Relaxed structures: amorphous La33Ti31Si19Hf17 oxide

A learned potential made each cell by melting and quenching, and DFT then relaxed it at 0 K.

A cell of the glass, with its volume free (Hf6La12O66Si7Ti11), relaxed in r2SCAN+rVV10:
102
Lattice="11.025 0 0 0 11.025 0 0 0 11.025" pbc="T T T"
O 4.599 1.326 0.023
Hf 0.35 0.469 0.327
O 8.938 4.047 0.416
O 9.73 7.772 0.48
O 0.266 2.534 0.556
O 2.415 0.37 0.737
O 7.245 1.644 0.813
O 9.598 10.734 1.044
O 7.25 5.787 1.332
Hf 7.202 3.493 1.54
La 3.554 8.573 1.476
La 9.692 6.008 1.844
O 0.743 4.509 1.949
O 0.974 7.482 1.991
Hf 3.893 1.476 2.126
O 5.188 2.929 2.151
Ti 0.315 2.741 2.437
O 0.163 0.707 2.469
O 4.871 10.687 2.452
O 3.948 6.716 2.611
O 2.162 2.369 2.657
O 9.194 2.752 2.66
Si 9.774 10.684 2.698
O 2.075 9.755 2.976
O 8.147 9.94 2.951
Si 0.952 8.619 3.149
O 10.508 9.309 3.291
O 6.977 4.064 3.542
La 5.991 6.22 3.478
O 8.512 7.144 3.528
La 2.318 5.417 3.568
O 7.035 1.461 3.746
Ti 6.229 10.683 3.667
O 6.377 8.63 3.895
Si 8.052 8.605 3.936
Si 8.58 1.959 3.951
O 9.433 0.559 4.135
O 4.223 1.579 4.193
Ti 5.47 3.037 4.219
O 4.396 4.505 4.306
O 0.289 3.038 4.41
O 1.437 7.784 4.49
La 1.764 0.624 4.658
O 8.849 2.84 5.291
O 3.885 7.297 5.44
O 5.823 10.657 5.361
O 8.406 8.995 5.487
Si 10.405 3.284 5.734
Si 2.574 8.236 5.652
O 1.944 5.098 5.813
O 3.016 9.782 5.798
O 0.206 10.423 5.929
O 5.83 3.068 6.054
O 6.404 6.136 6.063
O 9.98 4.774 6.232
Ti 9.48 10.364 6.24
La 5.781 8.451 6.431
O 2.36 1.316 6.698
La 4.095 5.093 6.692
O 8.634 0.864 6.811
La 7.632 4.431 6.933
La 4.734 1.065 7.035
O 10.962 2.38 6.973
O 1.734 7.895 6.988
La 0.573 5.96 7.492
O 9.793 9.973 7.979
O 3.597 3.139 8.052
La 1.2 9.804 8.112
O 5.679 10.089 8.152
Ti 9.514 1.373 8.325
Hf 1.698 2.285 8.34
O 4.373 7.805 8.439
O 2.612 5.702 8.47
O 8.971 3.087 8.655
O 2.879 0.512 9.005
O 5.857 2.03 9.016
O 5.178 5.23 9.049
O 10.943 7.754 9.007
O 0.539 3.908 9.153
O 8.374 5.522 9.223
O 0.204 1.006 9.258
O 7.042 7.832 9.337
O 8.416 0.664 9.594
Ti 5.519 8.941 9.571
Ti 3.597 6.573 9.66
Hf 4.446 3.383 9.901
Ti 9.641 4.377 9.865
La 8.788 9.3 10.066
Ti 6.7 0.932 10.336
O 2.465 2.689 10.287
Hf 6.614 5.989 10.399
Si 3.452 0.27 10.491
O 4.001 9.784 10.48
O 2.333 7.547 10.596
O 0.58 9.635 10.599
O 0.047 5.629 10.736
Ti 0.431 7.671 10.703
O 6.591 10.134 10.695
O 6.11 4.025 10.947
O 5.091 7.275 10.914
Ti 1.418 4.165 10.956
O 3.113 4.915 10.973

A cell of the glass, with its volume free (Hf6La12O66Si7Ti11), relaxed in r2SCAN+rVV10:
102
Lattice="11.1262 0 0 0 11.1262 0 0 0 11.1262" pbc="T T T"
La 8.331 3.298 0.072
O 0.777 10.744 0.291
O 7.22 1.026 0.578
O 1.251 2.364 0.628
Si 1.482 4.003 0.577
O 4.23 1.922 0.848
O 9.413 7.703 0.832
O 1.063 7.778 0.899
Ti 4.65 3.76 1.058
O 10.034 1.112 1.151
O 2.887 4.314 1.231
La 5.006 11.03 1.188
O 0.226 4.767 1.316
La 6.933 6.938 1.347
O 8.267 10.038 1.257
O 8.177 5.037 1.777
O 5.09 5.581 1.839
O 3.011 9.028 1.811
Si 9.182 8.833 1.947
Ti 0.573 1.41 2.011
Ti 8.296 0.773 2.245
O 6.257 3.239 2.209
O 5.567 8.803 2.459
O 10.577 9.467 2.49
Ti 0.884 8.394 2.643
O 1.927 0.327 2.684
O 8.619 2.502 2.662
Si 4.061 8.741 3.028
O 6.354 0.586 3.087
O 8.229 8.188 3.091
Ti 7.775 4.209 3.301
O 0.425 2.658 3.351
Hf 0.226 4.911 3.41
O 0.281 6.953 3.441
O 4.185 3.377 3.598
O 2.21 5.032 3.708
O 8.798 0.056 3.818
Ti 5.705 2.218 3.796
Hf 4.32 5.378 3.761
O 3.708 7.398 3.817
O 3.94 10.169 3.9
O 9.455 4.464 4.146
Si 2.364 10.729 4.072
O 6.553 5.453 4.216
O 1.603 9.279 4.234
La 6.988 9.653 4.536
O 7.061 2.809 4.756
La 9.49 2.048 5.061
O 2.047 0.601 5.276
O 4.572 1.584 5.291
La 2.51 3.101 5.372
O 0.47 5.212 5.488
La 1.987 6.999 5.574
O 3.811 5.29 5.756
O 6.221 7.828 5.843
Hf 7.103 6.066 6.154
O 9.124 6.64 6.229
O 10.467 0.284 6.312
O 5.969 10.736 6.422
O 8.479 4.16 6.59
Ti 10.176 4.87 6.638
Si 4.959 0.845 6.684
O 11.049 3.101 6.741
O 0.224 8.393 6.709
O 8.502 9.527 6.909
O 8.236 1.465 7.05
O 6.088 4.616 7.076
Ti 9.695 8.118 7.146
O 3.091 8.665 7.226
La 1.43 10.554 7.271
Ti 7.161 3.045 7.504
Ti 9.248 0 7.562
O 3.724 0.257 7.575
O 5.517 2.019 7.692
O 2.653 3.323 7.837
O 2.182 6.302 7.906
La 5.568 9.01 8.034
O 7.006 6.958 8.136
La 4.22 5.038 8.326
O 10.689 5.161 8.319
Si 2.712 7.699 8.495
Hf 0.71 3.354 8.599
O 10.693 10.516 8.696
O 9.444 7.673 8.947
O 1.297 1.379 9.06
O 7.434 3.274 9.171
O 4.113 7.434 9.277
Si 7.919 7.226 9.447
O 1.567 8.424 9.409
La 3.792 1.628 9.539
O 8.766 0.402 9.587
O 5.984 10.814 9.821
O 10.318 2.741 9.886
Hf 10.809 0.782 10.207
O 1.448 4.523 10.169
O 7.244 8.545 10.172
O 4.858 3.915 10.411
O 8.087 5.951 10.413
O 3.496 10.578 10.538
La 10.865 6.513 10.553
Ti 7.574 10.649 10.571
Hf 2.076 9.375 11.113

A cell of the glass, with its volume free (Hf6La12O66Si7Ti11), relaxed in r2SCAN+rVV10:
102
Lattice="11.0087 0 0 0 11.0087 0 0 0 11.0087" pbc="T T T"
O 10.478 5.168 0.024
O 3.47 10.234 0.32
O 2.253 4.087 0.355
O 8.635 10.487 0.364
La 1.839 0.842 0.467
La 8.369 1.827 0.502
O 0.008 2.488 0.594
O 7.079 5.011 0.565
O 6.136 0.962 0.727
O 5.177 6.757 0.831
Hf 3.904 8.37 0.911
O 0.087 10.294 0.987
O 4.684 3.547 1.466
La 7.336 8.501 1.505
La 10.802 6.773 1.745
O 9.222 3.722 2.043
O 3.634 1.247 2.116
O 2.59 7.405 2.076
O 5.209 9.119 2.202
Ti 5.471 1.644 2.252
Ti 10.91 3.139 2.436
Si 10.266 10.379 2.383
O 9.675 0.887 2.632
O 6.952 2.679 2.581
Hf 7.526 4.721 2.614
O 9.381 9.033 2.635
O 0.832 4.695 2.729
La 3.387 5.234 2.673
O 8.538 6.449 2.663
O 1.294 1.707 2.833
O 6.171 0.316 3.436
O 5.762 5.619 3.405
O 0.359 10.26 3.594
Ti 2.944 1.184 3.838
O 0.433 6.913 4.044
O 3.349 10.41 3.959
Hf 5.262 9.605 4.133
O 6.826 8.272 4.232
O 10.669 2.975 4.297
Ti 0.002 1.053 4.366
O 4.408 2.252 4.421
O 7.631 4.011 4.686
O 4.295 7.758 4.658
La 1.865 8.624 4.706
O 2.671 4.406 4.8
Hf 0.631 4.91 4.902
Ti 5.786 6.671 4.891
La 9.142 7.874 4.926
La 7.308 1.605 5.009
O 1.559 0.866 5.234
O 9.713 5.487 5.238
O 9.496 0.624 5.327
Si 8.31 4.957 5.827
O 7.471 6.36 5.954
O 5.419 10.512 5.997
Hf 4.26 3.544 6.087
O 4.994 5.474 6.088
O 0.012 9.491 6.297
O 1.251 6.133 6.464
O 3.074 9.255 6.642
O 8.284 9.429 6.566
O 0.281 3.595 6.713
O 2.847 2.28 6.852
O 5.884 2.538 7.044
Ti 9.709 10.48 6.96
Si 4.572 9.711 7.121
O 8.565 4.14 7.192
O 8.249 1.571 7.359
O 5.373 8.35 7.517
La 1.922 0.201 7.581
Ti 9.877 2.637 7.604
O 10.747 1.036 7.663
Ti 1.839 3.508 7.806
O 3.421 4.438 7.771
Si 0.496 6.381 7.89
O 9.926 6.604 7.983
La 3.857 6.627 8.063
Si 6.896 1.977 8.254
O 1.358 7.704 8.333
O 4.167 10.611 8.418
La 7.388 8.769 8.725
O 1.037 5.119 8.849
O 9.553 9.914 8.847
O 6.567 0.519 8.932
O 1.555 2.499 9.258
O 9.991 3.215 9.298
La 8.638 5.229 9.419
O 7.253 2.978 9.48
O 6.58 6.532 9.476
O 1.33 10.063 9.595
Si 1.576 8.468 9.763
O 4.719 4.93 10.022
O 3.065 7.867 10.08
Hf 5.055 11.004 10.239
O 3.913 1.779 10.292
Ti 0.546 3.886 10.428
O 5.88 9.199 10.552
Ti 9.946 9.452 10.55
O 8.836 7.967 10.695
Si 5.893 5.794 10.758
O 0.429 8.005 10.799
Ti 3.913 3.481 10.87

A cell of the glass, with its volume free (Hf6La12O64Si6Ti11), relaxed in r2SCAN+rVV10:
99
Lattice="10.892 0 0 0 10.892 0 0 0 10.892" pbc="T T T"
O 6.255 4.323 0.017
La 8.338 1.769 0.221
O 1.218 7.904 0.233
O 10.194 0.219 0.289
O 6.421 7.006 0.268
Si 5.571 2.901 0.629
Hf 1.007 5.965 0.729
Ti 8.08 5.697 0.78
O 4.029 3.109 1.131
O 9.012 4.079 1.181
O 9.689 6.609 1.242
O 4.539 8.438 1.215
O 0.857 3.963 1.698
O 4.744 5.774 1.836
Hf 2.324 2.226 1.89
O 6.55 2.607 1.895
O 8.235 0.133 2.14
O 1.361 0.388 2.081
Ti 5.864 7.218 2.094
La 2.297 9.082 2.071
Si 10.197 3.767 2.264
O 7.288 5.911 2.429
O 7.386 8.536 2.44
O 10.635 9.004 2.397
Hf 10.334 0.066 2.537
O 5.602 10.664 2.488
O 9.934 2.209 2.571
O 1.704 6.359 2.575
Si 7.093 10.074 2.815
O 3.483 1.05 3.066
O 10.342 4.797 3.525
La 5.539 4.201 3.573
O 2.247 3.284 3.707
Ti 1.453 4.979 3.739
La 9.248 7.208 3.695
Si 4.826 0.483 3.772
O 5.086 7.65 3.791
O 2.587 8.141 4.219
La 8.022 1.759 4.313
O 9.853 0.192 4.43
O 5.503 1.838 4.422
O 7.127 10.34 4.418
O 3.596 5.493 4.536
O 7.675 4.128 4.622
Si 3.795 7.098 4.566
O 7.297 6.841 4.853
O 4.3 10.321 4.923
O 1.149 5.794 5.285
O 1.553 10.599 5.347
La 2.67 1.818 5.646
Ti 2.541 9.247 5.819
Ti 7.526 5.406 5.958
La 6.209 8.821 5.953
O 0.363 2.093 6.149
O 9.634 6.459 6.093
O 8.793 8.922 6.081
O 4.063 7.406 6.171
O 5.77 4.747 6.282
O 8.376 1.76 6.564
La 10.391 10.595 6.587
O 1.181 8.291 6.672
O 2.941 3.726 6.815
Ti 0.51 6.288 6.914
Hf 3.955 5.365 6.971
Hf 9.856 2.831 7.312
O 8.427 4.474 7.343
O 4.827 1.449 7.442
O 7.23 7.023 7.399
Ti 8.857 7.694 7.409
O 3.337 9.812 7.418
O 0.099 4.545 7.648
O 2.214 6.083 7.885
La 6.503 2.863 8.149
O 5.992 9.815 8.263
Ti 4.004 0.266 8.502
O 10.405 7.065 8.466
O 2.435 1.164 8.647
O 10.611 1.488 8.644
O 8.666 9.266 8.665
O 4.513 4.665 8.816
O 7.783 0.833 9.02
La 2.286 8.192 8.951
La 2.081 3.729 9.101
Ti 9.575 5.047 9.064
Si 7.351 10.189 9.065
O 0.658 9.864 9.275
O 8.948 3.335 9.359
O 4.541 7.45 9.471
Ti 0.716 0.694 9.865
O 8.429 6.163 9.89
O 3.908 10.03 10.116
O 0.153 4.9 10.158
O 5.744 1.886 10.287
Ti 5.278 8.852 10.475
Hf 4.765 5.742 10.587
O 7.014 9.704 10.612
O 2.734 5.527 10.735
La 9.818 8.701 10.739
O 1.59 2.039 10.883

A cell of the glass, with its volume free (Hf6La12O66Si7Ti11), relaxed in r2SCAN+rVV10:
102
Lattice="11.0647 0 0 0 11.0647 0 0 0 11.0647" pbc="T T T"
Ti 8.363 10.127 0.145
Si 5.678 0.817 0.393
O 6.436 10.43 0.406
Ti 10.979 0.419 0.652
O 4.104 0.561 0.658
O 9.864 4.753 0.74
Ti 5.597 5.763 0.67
Hf 8.75 6.517 0.668
La 0.709 8.2 0.708
O 10.118 2.079 0.928
La 4.398 9.177 1.213
O 2.98 2.747 1.409
Si 2.023 4.057 1.405
O 6.389 1.687 1.552
O 2.657 5.526 1.748
O 0.847 10.521 1.844
O 8.982 10.782 1.814
O 5.35 4.367 1.983
O 7.192 6.546 1.964
O 9.965 7.361 2.027
O 7.974 3.55 2.3
O 4.772 6.875 2.296
Hf 10.027 3.478 2.419
O 2.499 8.039 2.381
O 0.912 3.891 2.564
Ti 6.232 3.132 2.75
Ti 3.227 1.39 2.762
Si 3.24 6.63 2.822
O 5.851 9.137 3.081
O 3.569 10.669 3.07
Ti 6.598 7.534 3.321
Si 9.208 0.121 3.384
O 9.754 1.663 3.526
O 4.679 2.083 3.737
O 8.243 8.112 3.799
O 1.854 1.454 3.874
O 9.917 5.124 3.912
Ti 9.892 6.964 3.91
La 1.462 9.712 4.041
O 0.538 7.346 4.178
O 10.101 10.087 4.202
O 7.883 0.085 4.371
O 3.19 6.324 4.403
O 6.539 3.694 4.582
La 5.392 10.81 4.668
O 6.347 6.454 4.872
La 1.132 5.295 5.403
La 8.59 2.424 5.544
Si 6.671 5.021 5.515
Hf 8.528 9.292 5.54
O 2.695 3.465 5.601
Ti 1.517 2.025 5.773
O 0.019 2.962 5.765
O 9.559 7.563 5.815
O 3.365 9.49 5.884
O 1.046 0.005 5.992
O 3.613 1.006 6.031
Hf 4.641 2.797 5.972
O 6.542 9.198 5.955
O 6.238 1.529 6.175
O 8.101 4.836 6.255
O 5.361 4.745 6.437
La 4.635 7.501 6.383
Ti 2.623 10.84 6.932
O 1.521 7.036 7.005
O 9.252 9.823 7.336
O 8.778 1.491 7.465
O 1.707 1.617 7.718
O 10.557 5.417 7.928
O 3.345 5.486 7.943
O 4.402 2.876 7.994
La 10.442 7.835 8.005
Ti 8.644 4.974 8.1
La 6.807 0.381 8.183
O 5.758 6.605 8.222
Si 2.392 6.697 8.341
O 1.314 9.68 8.341
La 10.66 0.527 8.37
O 3.362 8.046 8.543
O 7.115 3.987 8.632
Hf 5.178 4.662 8.612
O 8.289 6.659 8.609
O 3.598 10.719 8.688
O 6.405 9.221 8.772
Si 2.705 9.429 9.174
O 9.578 3.758 9.363
Ti 6.694 7.667 9.434
O 1.474 6.552 9.646
La 3.046 1.992 9.862
Hf 11.034 5.026 9.993
O 8.437 0.464 10.056
O 5.855 1.623 10.064
O 0.997 0.962 10.385
O 10.27 6.859 10.402
O 4.644 4.719 10.527
O 2.559 9.224 10.741
La 7.995 2.955 10.811
O 8.073 8.312 10.84
O 10.326 9.952 10.757
O 1.481 4.04 10.913
O 7.215 5.37 10.892
O 5.438 7.44 10.854

A cell of the glass, with its volume free (Hf6La10O63Si7Ti11), relaxed in r2SCAN+rVV10:
97
Lattice="10.8672 0 0 0 10.8672 0 0 0 10.8672" pbc="T T T"
O 0.687 0.88 0.19
O 7.438 5.816 0.623
O 5.289 7.483 0.646
O 3.714 1.635 0.658
O 6.631 1.943 0.725
Ti 4.932 2.892 0.865
O 10.481 3.318 0.992
Hf 9.278 5.094 1.037
O 4.443 4.836 1.088
O 8.697 8.654 1.16
O 2.261 9.88 1.228
Ti 3.87 8.672 1.288
O 8.984 1.056 1.379
Si 1.181 3.31 1.419
O 2.603 7.302 1.413
O 10.804 6.522 1.494
La 10.827 10.024 1.81
Si 7.75 1.929 1.974
O 1.691 4.73 1.996
O 8.212 3.489 2.258
La 6.927 7.547 2.436
O 1.527 2.116 2.456
O 5.356 3.151 2.625
O 4.753 8.935 2.795
Hf 1.368 6.588 2.928
Ti 4.317 4.943 2.966
O 8.808 5.878 3.044
O 7.146 1.255 3.301
O 5.757 5.723 3.687
O 1.051 8.492 3.703
O 3.33 3.508 3.831
O 9.754 10.493 3.828
O 3.11 6.047 3.858
O 1.64 0.083 3.996
Ti 2.684 1.793 3.976
Ti 8.72 4.308 4.001
O 10.256 3.475 4.148
O 7.364 9.31 4.219
Hf 5.8 2.283 4.412
O 4.245 0.905 4.456
O 0.601 6.017 4.817
Si 1.697 9.529 4.766
O 7.301 3.518 4.89
Si 8.762 9.758 4.86
La 10.618 1.474 5.102
La 5.378 9.706 5.384
O 9.472 8.435 5.512
O 3.077 9.053 5.492
O 1.973 2.242 5.621
Ti 10.035 6.691 5.717
La 2.426 4.715 5.753
O 8.816 5.353 5.841
O 4.767 3.501 5.878
O 6.295 1.089 6.1
La 6.287 5.213 6.227
O 0.921 9.834 6.237
O 8.811 10.773 6.194
O 6.813 7.546 6.337
O 9.276 2.48 6.716
O 4.099 6.085 6.843
Ti 7.889 1.474 7.131
La 4.298 1.971 7.446
O 10.439 6.846 7.431
Ti 2.477 9.489 7.472
O 4.008 10.45 7.595
O 6.955 3.102 7.849
O 6.698 9.749 7.809
La 10.112 9.293 7.921
Ti 6.869 7.851 8.049
O 2.441 7.731 8.104
O 1.786 4.282 8.162
Si 3.862 6.922 8.188
La 9.366 4.54 8.254
O 5.018 8.064 8.469
O 6.714 6.023 8.652
O 1.454 10.084 8.847
O 8.305 1.165 8.924
O 2.502 1.765 8.954
O 10.831 2.629 9.009
O 5.599 1.088 9.205
Si 1.528 3.04 9.16
O 8.446 8.185 9.241
Ti 5.543 10.14 9.245
O 3.822 6.007 9.515
Ti 6.939 2.508 9.635
O 5.527 3.687 10.038
O 10.194 5.479 10.091
O 9.619 10.238 10.196
O 8.463 3.35 10.258
O 4.088 9.755 10.404
Hf 2.534 0.262 10.546
Hf 9.788 1.592 10.454
Hf 5.683 5.783 10.499
La 1.571 6.016 10.518
O 6.846 9.794 10.501
Si 8.365 9.215 10.556
O 1.851 3.529 10.72
